Relaxed surfaces of GaAl3O6 (R-3)

Miller indices refer to the conventional cell with roughly a = 4.9 Å, c = 26.5 Å. A slab's termination, or an adsorbate's site, needn't be the most stable one. Unless it was free, the lattice is the bulk crystal's, which may come from another functional.

A (0001) slab (12 Al, 4 Ga and 24 O atoms), relaxed in r2SCAN with the first 20 atoms held:
40
Lattice="4.8104 0 0 -2.4052 4.1659 0 0 0 30.8418" pbc="T T F"
Ga 2.405 1.389 11.354
O 0.681 1.276 12.165
O -1.641 2.938 12.165
O 0.96 4.118 12.165
Al 0 2.777 13.018
Al 0 0 13.473
O -0.681 1.501 14.325
O 1.446 2.825 14.325
O -0.764 4.005 14.325
Ga 2.405 1.389 15.137
Al 0 2.777 15.705
O 3.149 0.092 16.545
O 0.911 1.393 16.545
O 3.156 2.681 16.545
Al 0 0 17.391
Al 2.405 1.389 17.834
O -0.743 1.297 18.681
O 1.654 2.874 18.681
O -0.911 4.161 18.681
Al 0 2.777 19.52
Al 0 0 7.704
O 0.816 1.484 7.809
O -1.528 2.717 7.809
O 0.712 4.131 7.809
Al 2.405 1.389 8.681
Al 0 2.777 8.914
O 1.634 0.079 9.929
O 3.925 1.375 9.929
O 1.657 2.712 9.929
Al 0 0 10.811
Ga 0 0 20.076
O 0.779 1.533 20.917
O -1.467 2.725 20.917
O 0.688 4.074 20.917
Al 2.405 1.389 21.92
Al 0 2.777 22.17
O 1.746 0.039 23.072
O 3.904 1.493 23.072
O 1.566 2.635 23.072
Ga 0 0 23.284

A (11-26) slab (30 Al, 10 Ga and 60 O atoms), relaxed in r2SCAN:
100
Lattice="8.3319 0 0 2.7773 9.9721 0 0 0 24.7563" pbc="T T F"
O 5.592 9.637 7.688
O 8.408 9.686 7.687
O 2.81 9.752 7.716
O 6.845 5.011 7.794
O 1.549 4.868 7.997
O 4.015 4.877 8.046
O 1.678 2.145 8.1
O 2.783 7.434 8.083
Ga 6.992 8.444 8.116
Al 4.163 8.556 8.148
Al 2.773 3.6 8.23
Al 9.794 8.611 8.228
O 4.043 2.178 8.323
O 6.924 2.316 8.341
Al 5.529 1.318 8.397
O 8.46 7.226 8.413
O 5.507 7.287 8.431
Ga 8.449 1.411 8.463
Al 8.309 5.217 8.555
Al 5.514 5.348 8.807
Al 2.772 0.975 8.874
Ga 2.818 5.932 9.142
O 4.302 9.035 9.9
O 9.624 8.906 10.049
O 2.789 3.894 10.079
O 5.61 3.936 10.142
O 8.246 4.063 10.133
O 7.076 8.813 10.087
Al 6.964 2.667 10.22
O 5.548 1.381 10.267
Al 8.39 7.418 10.287
O 8.279 1.356 10.425
O 4.29 6.301 10.382
O 6.89 6.344 10.381
Al 5.535 7.717 10.375
O 3.019 1.354 10.539
O 9.726 6.176 10.516
Al 4.186 2.813 10.557
Ga 2.864 9.379 11.066
Al 1.433 4.342 11.216
Al 8.293 9.827 11.302
Ga 6.918 4.882 11.523
O 6.934 2.938 12.136
O 8.439 7.903 12.057
Al 4.11 6.278 12.197
O 5.39 7.759 12.21
Al 2.772 1.282 12.298
O 1.498 2.797 12.28
O 2.899 7.79 12.254
O 6.985 0.262 12.374
O 4.125 2.748 12.382
O 1.279 0.214 12.476
Al 8.338 1.729 12.458
O 2.656 5.193 12.502
O 8.496 5.224 12.546
O 4.175 0.073 12.621
Al 9.777 6.705 12.56
O 5.447 5.08 12.699
Ga 6.969 8.101 13.234
Al 5.593 3.156 13.455
Al 4.121 8.641 13.54
Ga 2.69 3.603 13.691
Al 6.923 0.197 14.199
O 8.09 1.656 14.217
O 4.16 6.807 14.24
O 2.83 1.655 14.331
Al 8.352 5.266 14.381
O 6.996 6.639 14.375
O 9.596 6.682 14.374
Al 4.145 0.344 14.537
O 5.561 1.63 14.49
Al 5.496 5.565 14.469
O 5.64 8.92 14.623
O 8.276 9.047 14.614
O 4.262 4.077 14.707
O 6.81 4.17 14.67
O 2.765 9.089 14.677
O 1.252 3.947 14.856
Ga 2.736 7.051 15.614
Al 8.337 2.036 15.882
Al 8.373 7.635 15.95
Al 5.577 7.766 16.201
Ga 2.66 1.6 16.293
O 8.379 5.696 16.325
O 5.426 5.757 16.343
O 4.185 0.695 16.415
O 7.066 0.833 16.433
Al 5.58 1.693 16.359
Al 4.093 4.372 16.528
Al 2.781 9.383 16.526
Al 1.392 4.427 16.608
Ga 6.894 4.539 16.64
O 1.099 0.865 16.656
O 2.772 5.549 16.673
O 9.872 8.106 16.71
O 4.006 8.115 16.76
O 2.745 3.231 17.04
O 7.041 7.971 16.962
O 5.479 3.297 17.07
O 8.295 3.346 17.068

A (10-14) slab (18 Al, 6 Ga and 36 O atoms), relaxed in r2SCAN:
60
Lattice="4.8104 0 0 0 10.3517 0 0 0 23.1769" pbc="T T F"
O 0.786 2.198 7.032
O 1.629 4.729 7.041
O 0.684 7.365 6.997
O 1.595 9.962 7.061
Ga 2.256 6.486 7.366
Al 0.123 9.044 7.442
Al 2.251 1.293 7.457
Al 0.137 3.849 7.491
O 3.831 0.147 7.921
O 3.323 2.786 7.949
O 3.897 5.332 7.994
O 3.354 7.975 7.993
Al 2.426 4.259 8.735
Al 2.407 9.41 8.726
Ga 4.778 1.591 8.765
Al 4.784 6.795 8.752
O 0.759 8.64 9.142
O 1.717 0.876 9.203
O 0.762 3.514 9.212
O 1.642 6.064 9.208
O 4.039 1.746 10.537
O 3.173 4.334 10.462
O 4.053 6.877 10.482
O 3.095 9.504 10.476
Al 2.402 0.939 10.894
Al 0.008 3.569 10.871
Al 2.4 6.116 10.885
Ga 4.805 8.751 10.864
O 1.444 2.378 11.558
O 0.917 5.019 11.574
O 1.488 7.568 11.603
O 0.961 10.21 11.619
Al 0.003 1.297 12.283
Ga 2.411 3.836 12.313
Al 0.005 6.471 12.292
Al 2.397 9.018 12.306
O 3.176 0.49 12.64
O 4.121 3.083 12.701
O 3.163 5.71 12.695
O 4.043 8.253 12.715
O 0.688 1.359 13.973
O 1.646 3.947 14.034
O 0.763 6.523 13.969
O 1.644 9.073 13.965
Ga 2.438 0.645 14.412
Al 2.432 5.792 14.425
Al 4.79 8.328 14.442
Al 4.809 3.177 14.451
O 3.861 4.612 15.183
O 3.319 7.255 15.183
O 3.893 9.801 15.228
O 3.385 2.089 15.256
Al 0.154 0.943 15.72
Al 2.282 3.543 15.735
Al 2.268 8.738 15.686
Ga 0.149 6.101 15.811
O 1.619 0.038 16.145
O 0.81 2.625 16.116
O 0.776 7.858 16.136
O 1.721 5.222 16.18

A (1 0 -1 10) slab (30 Al, 10 Ga and 60 O atoms), relaxed in r2SCAN:
100
Lattice="4.8104 0 0 0 16.4054 0 0 0 24.8519" pbc="T T F"
O 2.736 5.902 6.676
O 4.481 10.954 6.838
O 0.342 14.313 6.758
O 1.982 2.798 7.046
Ga 0.204 12.63 7.326
Al 2.608 4.378 7.526
Al 4.549 9.411 7.561
Al 2.202 1.214 7.653
O 0.44 7.805 7.836
O 2.997 16.053 7.843
Ga 2.138 7.073 7.86
O 2.897 8.971 8.01
O 1.81 12.053 8.129
Al 4.608 15.265 8.107
O 0.589 0.699 8.193
O 4.2 3.872 8.184
Al 4.662 2.249 8.749
Al 2.156 10.428 8.715
O 4.027 13.529 8.948
O 1.687 5.251 8.951
O 0.556 9.795 9.2
O 3.039 1.682 9.273
Al 0.054 4.776 9.639
Al 2.418 12.97 9.579
O 1.441 14.537 9.566
O 3.95 6.358 9.653
Al 0.087 7.867 9.768
Ga 2.447 16.082 9.768
O 0.777 2.952 10.096
O 3.049 11.129 10.086
O 4.145 15.677 10.347
O 1.707 7.49 10.362
Al 2.459 5.751 10.652
Al 0 13.915 10.662
Al 2.393 2.469 10.805
O 3.335 4.064 10.762
Ga 4.746 10.675 10.78
O 0.938 12.297 10.764
O 1.632 0.647 11.2
O 4.054 8.777 11.165
O 0.791 5.163 11.425
O 3.166 13.285 11.365
Al 4.809 0.075 11.848
O 3.853 1.668 11.865
Al 2.408 8.275 11.853
O 1.476 9.898 11.887
Al 2.357 11.541 11.93
Ga 4.802 3.345 11.97
O 3.201 6.501 12.259
O 0.693 14.706 12.255
O 1.712 2.773 12.596
O 4.015 10.978 12.593
Al 0.048 5.939 12.922
Ga 2.414 14.134 12.882
Al 2.406 0.999 13.004
O 0.929 7.581 12.965
Al 4.808 9.205 12.998
O 3.363 15.811 12.987
O 1.614 12.316 13.426
O 4.049 4.194 13.487
O 0.773 0.427 13.651
O 3.161 8.703 13.687
Al 0.012 15.011 14.047
O 1.467 5.183 14.088
Ga 2.469 6.804 14.072
O 3.881 13.416 14.09
Al 2.405 3.565 14.19
Al 4.757 11.729 14.2
O 3.071 1.803 14.505
O 0.698 9.99 14.49
O 4.166 6.351 14.766
O 1.628 14.527 14.756
Ga 4.769 1.398 15.084
Al 2.318 9.613 15.084
O 3.266 11.122 15.199
Al 2.351 12.703 15.213
O 0.964 2.942 15.286
Al 4.798 4.51 15.273
O 4.177 15.797 15.579
O 1.849 7.685 15.652
O 3.189 3.95 15.904
O 0.718 12.229 15.901
Al 0.249 7.051 16.137
Al 2.553 15.231 16.103
O 1.816 0.375 16.659
Al 2.607 2.215 16.745
O 0.595 5.427 16.722
O 3.015 13.607 16.668
O 4.319 8.509 16.842
O 4.219 1.427 17.009
O 1.965 9.675 17.016
Ga 0.267 10.407 16.992
Al 0.204 16.266 17.199
Al 2.667 8.068 17.291
Al 4.608 13.101 17.326
Ga 2.201 4.85 17.525
O 0.423 14.681 17.806
O 2.735 6.525 18.014
O 2.063 3.167 18.094
O 4.48 11.578 18.176

A (0001) slab (12 Al, 4 Ga and 24 O atoms), relaxed in r2SCAN:
40
Lattice="4.8104 0 0 -2.4052 4.1659 0 0 0 30.9673" pbc="T T F"
Al 0 0 7.678
O -0.84 1.461 7.81
O 1.56 2.708 7.81
O -0.72 4.163 7.81
Al 2.405 1.389 8.709
Ga 0 2.777 9.004
O 3.177 0.135 10.015
O 0.934 1.347 10.015
O 3.105 2.683 10.015
Al 0 0 10.904
Al 2.405 1.389 11.334
O 1.447 0.055 12.194
O 4.039 1.226 12.194
O 1.729 2.885 12.194
Ga 0 2.777 12.994
Al 0 0 13.582
O 0.743 1.481 14.415
O -1.494 2.782 14.415
O 0.751 4.069 14.415
Al 2.405 1.389 15.264
Al 0 2.777 15.703
O 1.654 0.097 16.553
O 3.9 1.384 16.553
O 1.662 2.685 16.553
Al 0 0 17.385
Ga 2.405 1.389 17.973
O 0.676 1.281 18.773
O -1.634 2.94 18.773
O 0.958 4.111 18.773
Al 0 2.777 19.633
Al 0 0 20.063
O -0.7 1.482 20.953
O 1.471 2.818 20.953
O -0.771 4.031 20.953
Ga 2.405 1.389 21.963
Al 0 2.777 22.259
O 3.126 0.003 23.157
O 0.845 1.458 23.157
O 3.245 2.705 23.157
Al 0 0 23.289

A (0001) slab (18 Al, 6 Ga and 36 O atoms), relaxed in r2SCAN with the first 22 atoms held:
60
Lattice="4.8104 0 0 -2.4052 4.1659 0 0 0 39.577" pbc="T T F"
Ga 2.405 1.389 15.137
Al 0 2.777 15.705
O 3.149 0.092 16.545
O 0.911 1.393 16.545
O 3.156 2.681 16.545
Al 0 0 17.391
Al 2.405 1.389 17.834
O -0.743 1.297 18.681
O 1.654 2.874 18.681
O -0.911 4.161 18.681
Al 0 2.777 19.52
Ga 0 0 20.089
O 0.764 1.549 20.9
O -1.446 2.729 20.9
O 0.681 4.053 20.9
Al 2.405 1.389 21.753
Al 0 2.777 22.208
O 1.724 0.113 23.061
O 3.851 1.436 23.061
O 1.641 2.617 23.061
Ga 0 0 23.872
Al 2.405 1.389 24.44
Al 0 0 7.703
O 0.816 1.485 7.797
O -1.527 2.717 7.797
O 0.711 4.13 7.797
Al 2.405 1.389 8.663
Al 0 2.777 8.903
O 1.631 0.078 9.917
O 3.927 1.373 9.917
O 1.658 2.714 9.917
Al 0 0 10.817
Ga 2.405 1.389 11.321
O 0.689 1.275 12.162
O -1.645 2.931 12.162
O 0.956 4.125 12.162
Al 0 2.777 13.006
Al 0 0 13.482
O -0.681 1.501 14.325
O 1.445 2.826 14.325
O -0.765 4.005 14.325
O 3.315 0.004 25.281
O 0.751 1.292 25.281
O 3.149 2.869 25.281
Al 0 2.777 26.122
Al 0 0 26.579
O -0.756 1.486 27.419
O 1.497 2.768 27.419
O -0.74 4.078 27.419
Al 2.405 1.389 28.27
Ga 0 2.777 28.81
O 3.183 0.144 29.658
O 0.938 1.338 29.658
O 3.094 2.685 29.658
Al 0 0 30.66
Al 2.405 1.389 30.912
O 1.498 0.104 31.813
O 3.971 1.245 31.813
O 1.746 2.816 31.813
Ga 0 2.777 32.023
